Relaxed surfaces of Mn6FeCo5 (Immm)

Miller indices refer to the conventional cell with roughly a = 4.0 Å, b = 5.7 Å, c = 12.1 Å. A slab's termination, or an adsorbate's site, needn't be the most stable one. Unless it was free, the lattice is the bulk crystal's, which may come from another functional.

A (100) slab (30 Co, 6 Fe and 36 Mn atoms, net moment 151.1 μB), relaxed in r2SCAN:
72
Lattice="5.7615 0 0 0 12.1601 0 0 0 24.4259" pbc="T T F"
Co 0 6.08 7.045
Mn 1.487 0 7.135
Mn 4.274 0 7.135
Co 0 2.003 7.126
Co 2.881 1.996 7.114
Co 0 10.157 7.126
Co 2.881 10.164 7.114
Mn 1.452 4.019 7.183
Mn 4.31 4.019 7.183
Fe 2.881 6.08 7.189
Mn 1.452 8.141 7.183
Mn 4.31 8.141 7.183
Mn 1.375 6.08 9.112
Mn 4.386 6.08 9.112
Fe 0 0 9.193
Co 2.881 0 9.183
Mn 1.47 2.053 9.157
Mn 4.291 2.053 9.157
Co 0 4.043 9.157
Co 2.881 4.079 9.177
Co 0 8.117 9.157
Co 2.881 8.081 9.177
Mn 1.47 10.107 9.157
Mn 4.291 10.107 9.157
Mn 1.502 0 11.22
Mn 4.259 0 11.22
Co 0 1.992 11.201
Co 2.881 2.032 11.201
Mn 1.412 4.01 11.198
Mn 4.35 4.01 11.198
Co 0 6.08 11.163
Fe 2.881 6.08 11.17
Mn 1.412 8.15 11.198
Mn 4.35 8.15 11.198
Co 2.881 10.128 11.201
Co 0 10.168 11.201
Mn 1.469 2.07 13.228
Mn 4.292 2.07 13.228
Co 0 4.048 13.224
Co 2.881 4.088 13.225
Mn 1.378 6.08 13.205
Mn 4.383 6.08 13.205
Co 0 8.112 13.224
Co 2.881 8.073 13.225
Mn 1.469 10.09 13.228
Mn 4.292 10.09 13.228
Fe 0 0 13.256
Co 2.881 0 13.263
Co 0 2.001 15.249
Co 0 6.08 15.243
Fe 2.881 6.08 15.233
Co 0 10.159 15.249
Mn 1.505 0 15.314
Mn 4.256 0 15.314
Co 2.881 2.037 15.269
Mn 1.411 4.027 15.269
Mn 4.351 4.027 15.269
Mn 1.411 8.133 15.269
Mn 4.351 8.133 15.269
Co 2.881 10.123 15.269
Fe 0 0 17.237
Mn 1.429 2.061 17.243
Mn 4.332 2.061 17.243
Mn 1.429 10.099 17.243
Mn 4.332 10.099 17.243
Co 0 4.084 17.312
Co 2.881 4.077 17.3
Mn 1.393 6.08 17.291
Mn 4.368 6.08 17.291
Co 0 8.076 17.312
Co 2.881 8.083 17.3
Co 2.881 0 17.381

A (001) slab (10 Co, 2 Fe and 12 Mn atoms, net moment 50.3 μB), relaxed in r2SCAN with the first 8 atoms held:
24
Lattice="4.0584 0 0 0 5.7615 0 0 0 24.4432" pbc="T T F"
Fe 2.029 0 11.223
Mn 0 1.496 11.223
Co 2.029 2.881 11.223
Mn 0 4.265 11.223
Co 0 0 13.22
Mn 2.029 1.468 13.29
Co 0 2.881 13.255
Mn 2.029 4.293 13.29
Co 2.029 0 7.112
Co 2.029 2.881 7.087
Mn 0 1.433 7.24
Mn 0 4.329 7.24
Mn 2.029 1.466 9.129
Mn 2.029 4.295 9.129
Co 0 0 9.225
Co 0 2.881 9.196
Co 2.029 0 15.287
Mn 0 1.407 15.256
Co 2.029 2.881 15.293
Mn 0 4.355 15.256
Fe 0 2.881 17.199
Co 0 0 17.349
Mn 2.029 1.449 17.273
Mn 2.029 4.313 17.273

A (123) slab (30 Co, 6 Fe and 36 Mn atoms, net moment 151.6 μB), relaxed in r2SCAN:
72
Lattice="7.0273 0 0 0.0181 9.9537 0 0 0 24.5217" pbc="T T F"
Co 6.441 1.662 7.127
Co 4.094 3.332 7.115
Mn 1.806 7.467 7.12
Co 4.135 8.302 7.135
Co 1.764 9.917 7.137
Mn 1.748 2.467 7.217
Mn 6.442 4.147 7.231
Mn 4.139 5.834 7.236
Co 6.495 6.665 7.179
Mn 6.472 9.127 7.152
Mn 4.098 0.829 7.255
Fe 1.784 4.965 7.251
Mn 0.611 0.852 9.133
Mn 5.25 2.508 9.149
Co 5.305 0.001 9.224
Co 2.931 1.663 9.213
Co 0.591 3.308 9.216
Mn 2.961 4.134 9.233
Co 5.279 4.981 9.214
Mn 0.584 5.769 9.229
Co 2.917 6.648 9.206
Mn 5.246 7.463 9.197
Fe 0.611 8.285 9.245
Mn 2.994 9.136 9.189
Mn 4.051 0.81 11.245
Fe 6.443 1.656 11.239
Co 4.127 3.317 11.25
Mn 6.472 4.182 11.212
Co 1.768 4.974 11.24
Mn 4.085 5.821 11.215
Co 6.458 6.634 11.238
Co 4.107 8.291 11.239
Co 1.744 9.949 11.218
Mn 1.805 2.501 11.252
Mn 1.797 7.442 11.3
Mn 6.427 9.093 11.291
Mn 5.302 7.484 13.23
Mn 2.905 9.134 13.222
Mn 0.598 0.802 13.306
Co 2.915 1.649 13.281
Mn 5.239 2.442 13.31
Co 0.557 3.306 13.272
Mn 2.878 4.122 13.269
Fe 5.268 4.967 13.282
Mn 0.632 5.813 13.277
Co 2.958 6.628 13.304
Co 0.594 8.286 13.282
Co 5.271 9.943 13.284
Mn 4.099 0.854 15.293
Co 6.432 1.642 15.307
Mn 1.723 2.489 15.289
Co 4.093 3.315 15.306
Co 1.752 4.96 15.309
Co 6.405 6.622 15.297
Mn 1.707 7.441 15.333
Fe 4.091 8.292 15.277
Mn 6.483 9.113 15.325
Co 1.785 9.928 15.316
Mn 6.46 4.115 15.372
Mn 4.073 5.771 15.388
Mn 0.544 0.789 17.286
Fe 2.9 1.658 17.27
Mn 5.269 2.476 17.291
Mn 2.936 4.156 17.305
Mn 0.586 5.794 17.267
Co 5.234 9.912 17.342
Co 0.589 3.291 17.406
Co 5.269 4.961 17.394
Co 2.937 6.66 17.384
Mn 5.257 7.45 17.369
Co 0.567 8.275 17.387
Mn 2.895 9.11 17.401

A (101) slab (30 Co, 6 Fe and 36 Mn atoms, net moment 154.7 μB), relaxed in r2SCAN:
72
Lattice="5.7615 0 0 0 12.8194 0 0 0 25.8289" pbc="T T F"
Co 0 5.436 7.202
Fe 2.881 5.403 7.22
Mn 1.436 1.261 7.79
Mn 4.326 1.261 7.79
Mn 1.425 7.537 7.793
Mn 4.336 7.537 7.793
Co 0 3.288 8.32
Co 2.881 9.55 8.311
Co 0 9.567 8.336
Co 2.881 3.218 8.435
Mn 1.474 11.538 8.984
Mn 4.288 11.538 8.984
Mn 1.374 5.105 9.139
Mn 4.388 5.105 9.139
Co 0 0.597 9.662
Co 2.881 0.629 9.662
Co 0 7.024 9.713
Co 2.881 6.983 9.706
Mn 1.412 2.518 10.332
Mn 4.349 2.518 10.332
Mn 1.474 8.939 10.267
Mn 4.288 8.939 10.267
Fe 0 10.894 10.949
Co 2.881 10.897 10.933
Co 0 4.472 11.028
Fe 2.881 4.475 11.036
Mn 1.472 0.036 11.632
Mn 4.289 0.036 11.632
Mn 1.412 6.444 11.67
Mn 4.349 6.444 11.67
Co 2.881 8.328 12.241
Co 0 1.91 12.275
Co 2.881 1.946 12.289
Co 0 8.366 12.255
Mn 1.504 10.261 12.868
Mn 4.258 10.261 12.868
Mn 1.377 3.829 12.961
Mn 4.384 3.829 12.961
Co 0 12.144 13.54
Co 2.881 5.724 13.574
Co 0 5.761 13.588
Co 2.881 12.18 13.554
Mn 1.409 1.235 14.197
Mn 4.353 1.235 14.197
Mn 1.469 7.646 14.159
Mn 4.293 7.646 14.159
Fe 0 9.615 14.793
Co 2.881 9.618 14.801
Co 0 3.193 14.896
Fe 2.881 3.196 14.88
Mn 1.469 11.572 15.497
Mn 4.293 11.572 15.497
Mn 1.407 5.151 15.562
Mn 4.354 5.151 15.562
Co 0 7.107 16.123
Co 2.881 7.066 16.116
Co 0 0.642 16.167
Co 2.881 0.674 16.167
Mn 1.507 8.985 16.689
Mn 4.254 8.985 16.689
Mn 1.407 2.552 16.845
Mn 4.354 2.552 16.845
Co 0 10.872 17.394
Co 0 4.54 17.518
Co 2.881 4.523 17.493
Co 2.881 10.802 17.509
Mn 1.445 0.01 18.039
Mn 4.317 0.01 18.039
Mn 1.456 6.553 18.035
Mn 4.306 6.553 18.035
Fe 0 8.687 18.609
Co 2.881 8.654 18.626

A (010) slab (20 Co, 4 Fe and 24 Mn atoms, net moment 100.7 μB), relaxed in r2SCAN with the first 24 atoms held:
48
Lattice="4.0584 0 0 0 12.1601 0 0 0 24.4186" pbc="T T F"
Fe 2.029 0 10.021
Co 0 1.997 10.021
Co 2.029 4.048 10.021
Co 0 6.08 10.021
Co 2.029 8.112 10.021
Co 0 10.163 10.021
Mn 0 4.013 11.433
Mn 2.029 6.08 11.405
Mn 0 8.147 11.433
Mn 0 0 11.517
Mn 2.029 2.067 11.489
Mn 2.029 10.093 11.489
Co 2.029 0 12.901
Co 0 2.032 12.901
Co 2.029 4.083 12.901
Fe 0 6.08 12.901
Co 2.029 8.077 12.901
Co 0 10.128 12.901
Mn 0 0 14.286
Mn 2.029 2.067 14.314
Mn 2.029 10.093 14.314
Mn 0 4.013 14.369
Mn 2.029 6.08 14.398
Mn 0 8.147 14.369
Co 0 1.784 7.053
Co 0 10.376 7.053
Co 2.029 0 7.164
Co 2.029 4.126 7.169
Fe 0 6.08 7.237
Co 2.029 8.034 7.169
Mn 2.029 2.082 8.536
Mn 2.029 10.078 8.536
Mn 0 0 8.584
Mn 0 3.988 8.572
Mn 2.029 6.08 8.632
Mn 0 8.172 8.572
Fe 2.029 0 15.739
Co 0 1.987 15.815
Co 2.029 4.052 15.795
Co 0 6.08 15.787
Co 2.029 8.108 15.795
Co 0 10.173 15.815
Mn 0 4.063 17.202
Mn 2.029 6.08 17.221
Mn 0 8.097 17.202
Mn 0 0 17.318
Mn 2.029 2.097 17.256
Mn 2.029 10.063 17.256

A (103) slab (20 Co, 4 Fe and 24 Mn atoms, net moment 101.3 μB), relaxed in r2SCAN with the first 24 atoms held:
48
Lattice="5.7615 0 0 -2.8807 8.6038 0 0 0 24.3674" pbc="T T F"
Co 0 1.426 10.033
Co 2.881 1.401 10.008
Co 2.881 4.286 10.025
Fe 0 7.157 10.029
Co 2.881 7.157 10.029
Co 0 4.311 10.05
Mn 1.468 2.825 11.434
Mn 4.293 2.825 11.434
Mn 1.413 0.014 11.492
Mn 4.349 0.014 11.492
Mn -1.496 5.722 11.463
Mn 1.496 5.722 11.463
Co 0 1.439 12.918
Co 2.881 1.414 12.893
Fe 0 4.286 12.897
Co 2.881 4.286 12.897
Co 0 7.133 12.876
Co 2.881 7.158 12.901
Mn 1.496 2.85 14.331
Mn 4.265 2.85 14.331
Mn -1.413 8.558 14.302
Mn 1.413 8.558 14.302
Mn -1.468 5.747 14.359
Mn 1.468 5.747 14.359
Co -0.063 1.353 7.102
Co 2.711 4.281 7.131
Co 0.208 4.413 7.098
Co 2.65 7.25 7.109
Fe 2.923 1.496 7.163
Co 0.165 7.07 7.168
Mn -1.473 5.689 8.515
Mn -1.488 8.584 8.52
Mn 4.349 0.019 8.614
Mn 1.395 2.856 8.624
Mn 4.35 2.889 8.597
Mn 1.484 5.707 8.631
Fe -0.005 1.4 15.723
Co 2.881 1.401 15.806
Co 0 4.258 15.771
Co 2.88 4.282 15.79
Co 0 7.153 15.789
Co 2.88 7.183 15.801
Mn 1.467 2.885 17.23
Mn 4.292 2.883 17.23
Mn -1.435 5.711 17.191
Mn 1.435 5.711 17.19
Mn -1.41 8.542 17.25
Mn 1.404 8.541 17.253

A (011) slab (20 Co, 4 Fe and 24 Mn atoms, net moment 102.4 μB), relaxed in r2SCAN:
48
Lattice="7.0273 0 0 -2.3438 7.771 0 0 0 24.6933" pbc="T T F"
Fe 4.809 5.696 7.247
Mn 0.475 6.522 7.547
Mn 1.675 2.604 7.558
Co 3.994 3.399 8.033
Co 2.851 7.146 8.033
Mn -0.572 4.04 8.441
Mn 0.57 0.198 8.453
Co 1.835 4.795 8.747
Co 2.98 0.896 8.785
Mn 5.267 1.589 9.323
Mn 4.057 5.463 9.449
Co 0.587 2.297 9.73
Co -0.609 6.173 9.721
Mn 2.951 2.999 10.124
Mn 1.765 6.9 10.126
Co 5.285 3.709 10.604
Co 4.103 7.6 10.608
Mn 1.754 0.523 10.973
Mn 0.582 4.42 10.963
Co 4.083 1.229 11.487
Co 2.901 5.116 11.507
Mn 6.413 1.93 11.903
Mn 5.244 5.825 11.917
Fe 1.776 2.657 12.343
Fe 0.604 6.539 12.35
Mn 4.164 3.371 12.776
Mn 2.994 7.265 12.79
Co 0.64 0.195 13.206
Co -0.521 4.08 13.186
Mn 2.969 0.901 13.72
Mn 1.798 4.776 13.73
Co 5.305 1.595 14.085
Co 4.123 5.486 14.089
Mn 0.615 2.295 14.568
Mn -0.571 6.196 14.569
Co 2.989 3.023 14.972
Co 1.793 6.898 14.963
Mn 5.35 3.733 15.244
Mn 4.14 7.606 15.37
Co 1.743 0.529 15.908
Co 0.545 4.401 15.946
Mn 4.153 1.227 16.24
Mn 2.952 5.156 16.252
Co -0.471 2.049 16.661
Co -1.615 5.796 16.66
Mn 1.904 2.674 17.146
Mn 0.705 6.592 17.135
Fe 4.599 3.499 17.446

A (112) slab (40 Co, 8 Fe and 48 Mn atoms, net moment 206.1 μB), relaxed in r2SCAN:
96
Lattice="7.0273 0 0 2.3799 13.8923 0 0 0 25.9298" pbc="T T F"
Fe 6.026 1.098 7.259
Mn 1.665 1.981 7.382
Mn 2.84 8.917 7.418
Co 5.185 9.725 7.649
Co 4.056 2.715 7.678
Mn 6.411 3.64 7.796
Mn 7.592 10.594 7.842
Co 1.737 4.428 8.033
Co 2.918 11.393 8.038
Mn 4.062 5.26 8.28
Mn 5.262 12.193 8.281
Co 6.434 6.036 8.533
Co 7.634 13.023 8.555
Mn 1.779 6.821 8.884
Mn 2.981 13.754 8.889
Co 3 0.672 8.979
Co 4.147 7.621 9.009
Mn 6.435 8.391 9.342
Mn 5.234 1.441 9.439
Co 0.526 2.263 9.544
Co 1.72 9.227 9.547
Mn 2.855 3.052 9.776
Mn 4.051 9.996 9.764
Fe 5.257 3.853 10.054
Fe 6.444 10.805 10.067
Mn 7.658 4.667 10.252
Mn 8.848 11.615 10.27
Co 2.964 5.43 10.53
Co 4.154 12.38 10.538
Mn 5.306 6.285 10.706
Mn 6.487 13.221 10.741
Co 6.435 0.074 11.034
Co 7.62 7.027 11.016
Mn 1.725 0.9 11.239
Mn 2.919 7.853 11.221
Co 4.083 1.667 11.519
Co 5.276 8.618 11.502
Mn 6.458 2.439 11.803
Mn 7.645 9.385 11.793
Co 1.746 3.256 11.982
Co 2.935 10.204 11.982
Mn 4.068 4.008 12.261
Mn 5.254 10.952 12.272
Co 6.41 4.852 12.452
Co 7.6 11.793 12.466
Mn 1.706 5.624 12.701
Mn 2.899 12.562 12.723
Fe 4.1 6.432 12.954
Fe 5.285 13.374 12.976
Mn 5.299 0.29 13.229
Mn 6.486 7.244 13.207
Co 0.596 1.062 13.478
Co 1.786 8.012 13.464
Mn 2.937 1.905 13.669
Mn 4.131 8.854 13.657
Co 5.259 2.658 13.948
Co 6.45 9.601 13.947
Mn 7.574 3.475 14.127
Mn 8.767 10.421 14.136
Co 2.922 4.246 14.411
Co 4.109 11.188 14.428
Mn 5.28 5.014 14.691
Mn 6.466 11.953 14.709
Co 7.598 5.839 14.895
Co 8.792 12.778 14.914
Mn 2.898 6.585 15.188
Mn 4.08 13.521 15.224
Co 4.041 0.483 15.4
Co 5.231 7.426 15.392
Mn 6.374 1.246 15.677
Mn 7.564 8.191 15.66
Fe 1.748 2.061 15.876
Fe 2.941 9 15.863
Mn 4.15 2.861 16.154
Mn 5.334 9.81 16.166
Co 6.479 3.65 16.386
Co 7.665 10.579 16.383
Mn 1.771 4.473 16.49
Mn 2.951 11.415 16.588
Co 5.238 12.184 16.921
Co 4.006 5.242 16.951
Mn 6.404 6.051 17.041
Mn 7.607 12.985 17.046
Co 1.751 6.782 17.375
Co 2.952 13.77 17.397
Mn 2.943 0.653 17.65
Mn 4.124 7.612 17.648
Co 5.269 1.486 17.897
Co 6.467 8.412 17.892
Mn 0.594 2.273 18.134
Mn 1.793 9.212 18.088
Co 2.949 3.199 18.251
Co 4.2 10.081 18.281
Mn 5.34 3.932 18.548
Mn 6.545 10.888 18.512
Fe 0.979 4.816 18.671

A (010) slab (40 Co, 8 Fe and 48 Mn atoms, net moment 204.7 μB), relaxed in r2SCAN:
96
Lattice="4.0584 0 0 0 24.3202 0 0 0 25.803" pbc="T T F"
Co 0 14.807 6.986
Co 2.029 23.747 7.026
Co 0 22.115 7.129
Co 2.029 16.268 7.176
Fe 0 18.192 7.157
Co 2.029 20.486 7.21
Mn 2.029 10.073 8.432
Mn 0 12.218 8.368
Mn 2.029 1.959 8.472
Mn 0 3.977 8.543
Mn 2.029 6.024 8.494
Mn 0 8.078 8.494
Mn 2.029 14.316 8.521
Mn 0 24.237 8.5
Mn 0 16.32 8.713
Mn 2.029 18.322 8.687
Mn 0 20.285 8.722
Mn 2.029 22.219 8.769
Co 2.029 3.984 9.938
Co 0 6.044 9.917
Co 2.029 8.097 9.893
Co 0 10.201 9.86
Co 0 1.929 9.984
Fe 2.029 12.186 9.952
Co 0 14.197 9.956
Co 2.029 16.265 10.069
Co 0 18.276 10.141
Co 0 22.312 10.149
Fe 2.029 24.292 10.095
Co 2.029 20.267 10.162
Mn 2.029 6.054 11.293
Mn 0 8.151 11.31
Mn 0 3.978 11.372
Mn 2.029 10.106 11.369
Mn 0 12.181 11.436
Mn 2.029 2.053 11.484
Mn 2.029 14.236 11.467
Mn 0 16.183 11.491
Mn 2.029 18.248 11.514
Mn 0 20.307 11.571
Mn 2.029 22.248 11.62
Mn 0 24.317 11.587
Co 2.029 4.077 12.842
Fe 0 6.072 12.801
Co 2.029 8.073 12.769
Co 0 10.135 12.784
Co 2.029 12.164 12.833
Co 0 2.03 12.911
Co 0 14.19 12.892
Co 2.029 0.004 12.97
Co 2.029 16.237 12.961
Fe 0 18.232 13.002
Co 2.029 20.233 13.034
Co 0 22.296 13.019
Mn 0 8.147 14.232
Mn 2.029 10.088 14.183
Mn 0 12.157 14.216
Mn 2.029 2.076 14.336
Mn 0 4.023 14.312
Mn 2.029 6.088 14.289
Mn 2.029 14.213 14.319
Mn 0 0.021 14.367
Mn 0 16.138 14.431
Mn 2.029 22.266 14.434
Mn 2.029 18.214 14.51
Mn 0 20.312 14.493
Co 2.029 8.107 15.641
Co 2.029 4.105 15.734
Co 0 6.116 15.662
Co 0 10.152 15.654
Fe 2.029 12.132 15.708
Co 0 2.037 15.847
Co 0 14.089 15.818
Fe 2.029 0.026 15.851
Co 2.029 16.144 15.865
Co 0 18.204 15.886
Co 2.029 20.257 15.91
Co 0 22.361 15.943
Mn 2.029 10.059 17.034
Mn 0 4.16 17.09
Mn 2.029 6.162 17.116
Mn 0 8.125 17.081
Mn 2.029 2.156 17.282
Mn 0 12.077 17.303
Mn 2.029 14.12 17.331
Mn 0 16.138 17.26
Mn 2.029 18.184 17.309
Mn 0 20.238 17.309
Mn 0 0.058 17.435
Mn 2.029 22.233 17.371
Co 2.029 4.108 18.627
Fe 0 6.032 18.646
Co 2.029 8.326 18.593
Co 0 9.955 18.674
Co 0 2.647 18.817
Co 2.029 11.587 18.777
